Relaxed structures from a DFT study of these cases:
- MoO2Cl2 adsorbed on a full inhibitor layer of phenol (bound by phenol → C6H5O* + H*; 1.7 per nm²) on amorphous Si3N4 with 4.3 NH2 and 4.3 NH per nm²
- the reaction N-H* + MoO2Cl2 → N-MoO2Cl* + HCl at a full inhibitor layer of phenol (bound by phenol → C6H5O* + H*; 1.7 per nm²) on amorphous Si3N4 with 4.3 NH2 and 4.3 NH per nm²
- the reaction [C6H5O]* + MoO2Cl2 → Cl* + [C6H5O]MoO2Cl at a full inhibitor layer of phenol (bound by phenol → C6H5O* + H*; 1.7 per nm²) on amorphous Si3N4 with 4.3 NH2 and 4.3 NH per nm²
- MoO2Cl2 adsorbed on a full inhibitor layer of phenol (bound by phenol → C6H5O* + H*; 1.7 per nm²), less one molecule per cell, on amorphous Si3N4 with 4.3 NH2 and 4.3 NH per nm²
- the reaction N-H* + MoO2Cl2 → N-MoO2Cl* + HCl at a full inhibitor layer of phenol (bound by phenol → C6H5O* + H*; 1.7 per nm²), less one molecule per cell, on amorphous Si3N4 with 4.3 NH2 and 4.3 NH per nm²
- the reaction [C6H5O]* + MoO2Cl2 → Cl* + [C6H5O]MoO2Cl at a full inhibitor layer of phenol (bound by phenol → C6H5O* + H*; 1.7 per nm²), less one molecule per cell, on amorphous Si3N4 with 4.3 NH2 and 4.3 NH per nm²

They can include metastable forms and reference structures, such as a clean host or a free molecule. Learned potentials proposed many of the starting structures, and made any amorphous part.

A slab (C6H34N46OSi31), relaxed in r2SCAN+rVV10 with the first 39 atoms held:
118
Lattice="10.7284 0 0 0.5929 10.8538 0 0 0 27.5" pbc="T T F"
H 2.188 4.547 6
H 5.754 2.33 6.18
H 10.494 4.261 6.169
H 3.997 7.335 6.398
H 6.981 8.052 6.417
H 3.483 2.948 6.589
H 6.258 10.457 6.727
H 5.228 4.859 6.786
Si 1.007 4.577 6.898
H 1.956 8.568 7.009
H 10.335 1.802 7.178
N 3.734 6.919 7.282
Si 5.192 1.868 7.478
N 3.711 2.662 7.536
N 8.811 6.255 7.483
H 2.967 10.382 7.474
N 5.474 0.144 7.553
H 8.732 0.884 7.605
H 11.187 8.916 7.608
N 0.959 6.191 7.706
Si 7.428 7.49 7.714
N 8.138 0.096 7.828
Si 4.791 5.75 7.882
Si 2.231 7.385 7.867
N 10.335 8.554 8.019
N 1.193 3.546 8.275
Si 10.277 6.88 8.401
N 3.258 10.443 8.433
Si 10.619 2.415 8.501
N 6.178 6.616 8.522
Si 6.697 0.455 8.707
N 6.376 2.136 8.839
Si 2.889 3.427 8.774
Si 9.291 9.658 8.783
Si 8.696 4.95 8.914
N 7.897 8.588 8.904
N 9.094 3.269 8.985
N 3.942 4.813 9.137
N 2.371 7.853 9.543
Si 2.234 0.788 9.617
N 0.516 1.132 9.565
Si 3.473 9.254 9.628
Si 7.535 3.029 9.789
N 9.804 5.939 9.784
N 7.256 4.73 9.864
N 3.065 2.244 10.01
N 4.96 8.617 10.033
Si 6.629 8.907 10.045
Si 6.427 6.191 10.212
N 7.043 10.54 10.345
N 9.595 10.569 10.33
Si 3.942 5.054 10.835
N 3.35 10.533 10.811
Si 10.499 0.266 10.913
Si 1.946 7.052 11.09
N 7.045 7.574 11.078
N 2.324 5.338 11.292
N 5.025 6.247 11.261
N 8.087 2.548 11.353
Si 10.036 5.741 11.451
Si 8.337 10.426 11.516
N 4.642 3.717 11.586
Si 4.667 7.897 11.632
N 0.904 9.662 11.614
Si 3.631 2.4 11.656
N 11.08 7.066 11.703
N 10.602 4.154 11.884
H 7.335 2.627 12.033
N 2.989 7.956 12.168
N 10.52 1.344 12.296
Si 9.565 2.805 12.268
Si 4.204 10.593 12.3
N 4.527 1.153 12.413
H 5.259 3.898 12.364
Si 1.519 4.284 12.449
Si 10.551 8.564 12.379
N 8.887 8.918 12.354
N 8.702 6.026 12.498
Si 7.89 7.523 12.546
N 2.218 2.684 12.623
N 5.212 9.227 12.608
Si 2.029 9.291 12.876
N 7.277 0.407 12.97
Si 1.266 1.376 13.278
H 8.673 5.409 13.3
N 2.824 10.734 13.363
Si 5.836 1.171 13.506
H 5.48 9.063 13.567
H 8.301 10.761 13.741
N 9 3.133 13.896
N 0.735 8.721 13.873
N 6.112 2.788 13.972
N 1.597 5.065 13.986
H 2.151 5.906 14.053
N 7.039 7.553 14.051
H 7.034 3.176 14.156
H 5.359 3.353 14.333
H 8.748 2.268 14.365
H 9.762 3.518 14.446
H 0.813 7.948 14.52
H 6.989 6.698 14.584
H 7.209 8.335 14.668
O 5.457 0.19 14.816
H 1.688 4.486 14.807
N 0.819 1.842 14.884
H 0.098 1.253 15.285
H 1.611 1.794 15.519
H 4.592 9.107 15.661
C 4.527 0.324 15.803
H 4.893 2.398 16.217
C 4.405 10.041 16.181
C 4.302 1.528 16.469
C 3.453 10.116 17.184
C 3.344 1.592 17.477
H 2.895 9.227 17.455
C 2.613 0.467 17.836
H 3.178 2.533 17.99
H 1.867 0.524 18.619

A slab (C6ClH33MoN46O3Si31), relaxed in r2SCAN+rVV10 with the first 39 atoms held:
121
Lattice="10.7284 0 0 0.5929 10.8538 0 0 0 27.5" pbc="T T F"
H 2.188 4.547 6
H 5.754 2.33 6.18
H 10.494 4.261 6.169
H 3.997 7.335 6.398
H 6.981 8.052 6.417
H 3.483 2.948 6.589
H 6.258 10.457 6.727
H 5.228 4.859 6.786
Si 1.007 4.577 6.898
H 1.956 8.568 7.009
H 10.335 1.802 7.178
N 3.734 6.919 7.282
Si 5.192 1.868 7.478
N 3.711 2.662 7.536
N 8.811 6.255 7.483
H 2.967 10.382 7.474
N 5.474 0.144 7.553
H 8.732 0.884 7.605
H 11.187 8.916 7.608
N 0.959 6.191 7.706
Si 7.428 7.49 7.714
N 8.138 0.096 7.828
Si 4.791 5.75 7.882
Si 2.231 7.385 7.867
N 10.335 8.554 8.019
N 1.193 3.546 8.275
Si 10.277 6.88 8.401
N 3.258 10.443 8.433
Si 10.619 2.415 8.501
N 6.178 6.616 8.522
Si 6.697 0.455 8.707
N 6.376 2.136 8.839
Si 2.889 3.427 8.774
Si 9.291 9.658 8.783
Si 8.696 4.95 8.914
N 7.897 8.588 8.904
N 9.094 3.269 8.985
N 3.942 4.813 9.137
N 2.371 7.853 9.543
Si 2.248 0.79 9.617
N 0.53 1.137 9.565
Si 3.481 9.252 9.632
Si 7.526 3.03 9.779
N 9.775 5.97 9.782
N 7.26 4.73 9.871
N 3.092 2.243 10.003
N 4.971 8.619 10.044
Si 6.641 8.902 10.055
Si 6.429 6.193 10.213
N 7.054 10.539 10.348
N 9.606 10.57 10.323
Si 3.961 5.041 10.846
N 3.366 10.54 10.813
Si 10.514 0.25 10.901
Si 1.969 7.048 11.109
N 7.059 7.561 11.085
N 8.094 2.512 11.317
N 5.026 6.249 11.256
N 2.359 5.329 11.362
Si 10.035 5.755 11.432
Si 8.351 10.422 11.516
Si 3.674 2.39 11.643
N 4.692 3.705 11.583
Si 4.677 7.898 11.643
N 0.92 9.657 11.609
N 10.599 4.135 11.723
N 11.101 7.055 11.702
H 7.374 2.473 12.03
Si 9.594 2.796 12.16
N 3.003 7.971 12.168
N 10.54 1.345 12.282
N 8.906 8.919 12.325
Si 4.213 10.593 12.306
N 4.55 1.147 12.426
H 5.316 3.912 12.351
Si 1.46 4.237 12.404
Si 10.564 8.558 12.373
N 8.739 6.03 12.54
N 2.243 2.677 12.579
Si 7.906 7.527 12.556
N 5.222 9.227 12.621
Si 2.032 9.291 12.887
N 7.288 0.393 12.976
Si 1.29 1.387 13.246
N 2.82 10.749 13.367
H 9.022 5.75 13.482
Si 5.834 1.104 13.553
H 5.439 9.054 13.594
H 8.361 10.783 13.743
N 9.147 3.14 13.819
H 8.371 3.795 13.86
N 0.736 8.724 13.866
N 1.209 4.749 14.034
N 6.096 2.728 14.087
N 7.077 7.563 14.066
H 8.833 2.306 14.306
H 5.244 3.225 14.322
H 2.079 4.958 14.517
H 0.799 7.984 14.552
H 7.174 8.41 14.611
H 7.247 6.771 14.674
O 5.473 0.1 14.833
N 0.827 1.912 14.869
H 6.728 2.825 14.876
H 0.161 1.278 15.309
Mo 10.647 4.115 15.447
O 9.493 5.385 15.444
H 1.652 1.871 15.474
H 4.781 8.901 15.692
C 4.483 0.169 15.783
H 4.621 2.282 16.167
C 4.459 9.83 16.151
C 4.104 1.361 16.396
Cl 9.218 2.563 16.716
O 0.974 4.353 16.744
C 3.435 9.837 17.087
C 3.078 1.357 17.339
H 2.954 8.904 17.357
C 2.433 0.174 17.677
H 2.786 2.29 17.808
H 1.63 0.18 18.403

A slab (C6H34N46OSi31), relaxed in r2SCAN+rVV10 with the first 39 atoms held:
118
Lattice="10.7284 0 0 0.5929 10.8538 0 0 0 27.5" pbc="T T F"
H 2.188 4.547 6
H 5.754 2.33 6.18
H 10.494 4.261 6.169
H 3.997 7.335 6.398
H 6.981 8.052 6.417
H 3.483 2.948 6.589
H 6.258 10.457 6.727
H 5.228 4.859 6.786
Si 1.007 4.577 6.898
H 1.956 8.568 7.009
H 10.335 1.802 7.178
N 3.734 6.919 7.282
Si 5.192 1.868 7.478
N 3.711 2.662 7.536
N 8.811 6.255 7.483
H 2.967 10.382 7.474
N 5.474 0.144 7.553
H 8.732 0.884 7.605
H 11.187 8.916 7.608
N 0.959 6.191 7.706
Si 7.428 7.49 7.714
N 8.138 0.096 7.828
Si 4.791 5.75 7.882
Si 2.231 7.385 7.867
N 10.335 8.554 8.019
N 1.193 3.546 8.275
Si 10.277 6.88 8.401
N 3.258 10.443 8.433
Si 10.619 2.415 8.501
N 6.178 6.616 8.522
Si 6.697 0.455 8.707
N 6.376 2.136 8.839
Si 2.889 3.427 8.774
Si 9.291 9.658 8.783
Si 8.696 4.95 8.914
N 7.897 8.588 8.904
N 9.094 3.269 8.985
N 3.942 4.813 9.137
N 2.371 7.853 9.543
Si 2.232 0.785 9.62
N 0.513 1.131 9.568
Si 3.472 9.255 9.629
Si 7.535 3.029 9.787
N 9.809 5.936 9.78
N 7.256 4.729 9.864
N 3.061 2.244 10.007
N 4.959 8.617 10.031
Si 6.628 8.905 10.043
Si 6.428 6.192 10.213
N 7.042 10.538 10.343
N 9.589 10.564 10.338
Si 3.945 5.057 10.837
N 3.346 10.531 10.817
Si 10.494 0.263 10.915
Si 1.945 7.055 11.088
N 7.053 7.572 11.073
N 2.326 5.342 11.291
N 5.026 6.253 11.263
N 8.086 2.546 11.353
Si 10.042 5.739 11.445
Si 8.327 10.42 11.523
Si 3.632 2.404 11.645
N 4.644 3.724 11.593
Si 4.662 7.904 11.63
N 0.9 9.664 11.62
N 11.079 7.068 11.7
N 10.608 4.151 11.876
H 7.334 2.654 12.027
N 2.986 7.958 12.166
N 10.518 1.344 12.297
Si 9.567 2.808 12.262
Si 4.21 10.598 12.309
N 4.535 1.158 12.377
H 5.201 3.9 12.421
Si 1.521 4.285 12.444
Si 10.55 8.562 12.387
N 8.884 8.917 12.377
N 8.705 6.018 12.481
Si 7.891 7.513 12.544
N 2.22 2.685 12.619
N 5.207 9.226 12.614
Si 2.031 9.293 12.875
N 7.249 0.4 12.975
Si 1.268 1.378 13.269
H 8.682 5.421 13.298
N 2.824 10.737 13.372
Si 5.819 1.198 13.495
H 5.511 9.026 13.559
H 8.282 10.75 13.739
N 9 3.14 13.887
N 0.743 8.715 13.877
N 6.12 2.798 14.006
N 1.586 5.072 13.979
H 2.167 5.895 14.048
N 7.025 7.533 14.031
H 7.055 3.185 14.114
H 8.759 2.277 14.365
H 9.749 3.552 14.436
H 6.688 6.661 14.411
H 0.83 7.93 14.509
H 5.441 3.246 14.605
O 5.172 0.372 14.796
H 1.659 4.494 14.803
H 7.359 8.131 14.774
N 0.82 1.854 14.877
H 0.106 1.261 15.285
H 1.619 1.82 15.503
H 7.666 0.366 15.78
C 6.261 10.416 15.75
H 4.356 9.483 15.986
C 7.591 10.463 16.176
C 5.386 9.489 16.323
C 8.046 9.554 17.126
C 5.85 8.596 17.276
H 9.085 9.587 17.434
H 5.165 7.874 17.707
C 7.184 8.612 17.674
H 7.546 7.904 18.409

A slab (C6Cl2H34MoN46O3Si31), relaxed in r2SCAN+rVV10 with the first 39 atoms held:
123
Lattice="10.7284 0 0 0.5929 10.8538 0 0 0 27.5" pbc="T T F"
H 2.188 4.547 6
H 5.754 2.33 6.18
H 10.494 4.261 6.169
H 3.997 7.335 6.398
H 6.981 8.052 6.417
H 3.483 2.948 6.589
H 6.258 10.457 6.727
H 5.228 4.859 6.786
Si 1.007 4.577 6.898
H 1.956 8.568 7.009
H 10.335 1.802 7.178
N 3.734 6.919 7.282
Si 5.192 1.868 7.478
N 3.711 2.662 7.536
N 8.811 6.255 7.483
H 2.967 10.382 7.474
N 5.474 0.144 7.553
H 8.732 0.884 7.605
H 11.187 8.916 7.608
N 0.959 6.191 7.706
Si 7.428 7.49 7.714
N 8.138 0.096 7.828
Si 4.791 5.75 7.882
Si 2.231 7.385 7.867
N 10.335 8.554 8.019
N 1.193 3.546 8.275
Si 10.277 6.88 8.401
N 3.258 10.443 8.433
Si 10.619 2.415 8.501
N 6.178 6.616 8.522
Si 6.697 0.455 8.707
N 6.376 2.136 8.839
Si 2.889 3.427 8.774
Si 9.291 9.658 8.783
Si 8.696 4.95 8.914
N 7.897 8.588 8.904
N 9.094 3.269 8.985
N 3.942 4.813 9.137
N 2.371 7.853 9.543
Si 2.227 0.788 9.616
N 0.508 1.126 9.562
Si 3.465 9.257 9.633
Si 7.55 3.019 9.778
N 9.785 5.962 9.781
N 7.252 4.722 9.873
N 3.067 2.241 10.012
N 4.955 8.63 10.033
Si 6.622 8.902 10.037
Si 6.429 6.199 10.208
N 7.041 10.534 10.347
N 9.593 10.539 10.336
Si 3.922 5.065 10.847
N 3.338 10.54 10.816
Si 10.496 0.253 10.919
Si 1.94 7.049 11.099
N 7.042 7.578 11.078
N 5.016 6.258 11.226
N 8.122 2.515 11.311
N 2.306 5.327 11.289
Si 10.008 5.748 11.442
Si 8.333 10.365 11.514
H 5.558 3.671 11.644
Si 4.665 7.901 11.629
N 0.898 9.643 11.62
Si 3.591 2.409 11.676
N 4.557 3.772 11.747
N 11.076 7.046 11.735
N 10.573 4.155 11.798
H 7.516 1.992 11.93
Si 9.582 2.801 12.242
N 2.987 7.959 12.162
N 10.52 1.337 12.288
Si 4.194 10.596 12.304
N 4.527 1.164 12.405
Si 1.461 4.264 12.42
Si 10.544 8.554 12.403
N 8.878 8.898 12.371
N 8.682 6.02 12.495
N 2.174 2.686 12.612
Si 7.858 7.513 12.571
N 5.206 9.231 12.614
N 7.253 0.423 12.931
Si 2.027 9.286 12.886
Si 1.246 1.358 13.322
H 8.579 5.379 13.27
N 2.822 10.729 13.378
Si 5.816 1.167 13.518
H 5.356 9.021 13.593
H 7.867 0.172 13.705
H 5.49 3.448 13.726
H 7.11 3.092 13.898
N 9.057 3.144 13.864
N 0.731 8.736 13.879
N 1.381 4.887 14.025
N 6.149 2.772 14.117
H 1.198 5.878 14.119
N 7.011 7.53 14.052
H 9.621 3.859 14.315
H 9.06 2.351 14.497
H 2.146 4.622 14.631
H 6.907 6.685 14.599
H 0.764 8.11 14.668
H 7.091 8.338 14.65
N 0.8 1.629 14.942
Cl 5.282 0.077 15.217
H 0.632 2.57 15.271
H 1.349 1.128 15.624
O 6.716 4.999 15.735
O 4.293 3.255 16.055
Mo 6.13 3.577 16.456
Cl 7.801 2.014 16.737
H 2.77 5.263 16.737
C 3.251 3.184 16.932
C 2.477 4.315 17.175
H 3.562 1.104 17.335
C 2.936 1.966 17.531
C 1.352 4.211 17.982
O 5.878 3.965 18.076
H 0.741 5.088 18.162
C 1.813 1.878 18.342
C 1.01 2.992 18.559
H 1.559 0.93 18.802
H 10.858 2.914 19.184

A slab (ClH29N46Si31), relaxed in r2SCAN+rVV10 with the first 39 atoms held:
107
Lattice="10.7284 0 0 0.5929 10.8538 0 0 0 27.5" pbc="T T F"
H 2.188 4.547 6
H 5.754 2.33 6.18
H 10.494 4.261 6.169
H 3.997 7.335 6.398
H 6.981 8.052 6.417
H 3.483 2.948 6.589
H 6.258 10.457 6.727
H 5.228 4.859 6.786
Si 1.007 4.577 6.898
H 1.956 8.568 7.009
H 10.335 1.802 7.178
N 3.734 6.919 7.282
Si 5.192 1.868 7.478
N 3.711 2.662 7.536
N 8.811 6.255 7.483
H 2.967 10.382 7.474
N 5.474 0.144 7.553
H 8.732 0.884 7.605
H 11.187 8.916 7.608
N 0.959 6.191 7.706
Si 7.428 7.49 7.714
N 8.138 0.096 7.828
Si 4.791 5.75 7.882
Si 2.231 7.385 7.867
N 10.335 8.554 8.019
N 1.193 3.546 8.275
Si 10.277 6.88 8.401
N 3.258 10.443 8.433
Si 10.619 2.415 8.501
N 6.178 6.616 8.522
Si 6.697 0.455 8.707
N 6.376 2.136 8.839
Si 2.889 3.427 8.774
Si 9.291 9.658 8.783
Si 8.696 4.95 8.914
N 7.897 8.588 8.904
N 9.094 3.269 8.985
N 3.942 4.813 9.137
N 2.371 7.853 9.543
Si 2.234 0.791 9.615
N 0.518 1.129 9.558
Si 3.466 9.257 9.635
Si 7.536 3.03 9.793
N 9.796 5.954 9.781
N 7.259 4.733 9.872
N 3.068 2.244 10.011
N 4.957 8.633 10.049
Si 6.627 8.906 10.039
Si 6.42 6.192 10.211
N 7.045 10.537 10.344
N 9.598 10.57 10.327
Si 3.945 5.042 10.839
N 3.342 10.54 10.817
Si 10.507 0.258 10.911
Si 1.953 7.04 11.096
N 7.027 7.578 11.081
N 5.015 6.247 11.25
N 2.326 5.323 11.295
N 8.095 2.557 11.357
Si 10.027 5.743 11.442
Si 8.341 10.409 11.508
N 4.651 3.712 11.596
Si 4.671 7.895 11.638
N 0.903 9.646 11.604
Si 3.632 2.4 11.658
N 11.088 7.045 11.726
N 10.585 4.15 11.821
H 7.347 2.629 12.039
N 2.99 7.954 12.165
N 10.542 1.342 12.284
Si 9.581 2.79 12.258
N 8.889 8.9 12.331
Si 4.201 10.589 12.305
N 4.533 1.145 12.41
H 5.238 3.885 12.405
Si 1.482 4.255 12.416
Si 10.549 8.555 12.381
N 8.729 6.048 12.526
N 2.215 2.688 12.621
Si 7.871 7.524 12.551
N 5.202 9.215 12.65
Si 2.028 9.285 12.871
N 7.276 0.395 12.95
H 8.444 5.293 13.136
Si 1.275 1.362 13.309
N 2.824 10.72 13.377
Si 5.856 1.186 13.485
H 5.215 9.014 13.643
H 8.377 10.85 13.734
N 6.176 2.797 13.949
N 9.092 3.131 13.905
N 0.728 8.74 13.866
N 1.377 4.883 14.034
N 6.997 7.491 14.038
H 1.04 5.838 14.082
H 7.145 3.058 14.152
H 9.715 3.821 14.318
H 9.158 2.31 14.5
H 6.903 8.36 14.546
H 5.53 3.239 14.589
H 2.236 4.825 14.569
H 0.78 8.084 14.629
H 7.267 6.762 14.681
N 0.85 1.671 14.942
H 0.833 2.637 15.238
Cl 5.318 0.159 15.253
H 1.357 1.107 15.609
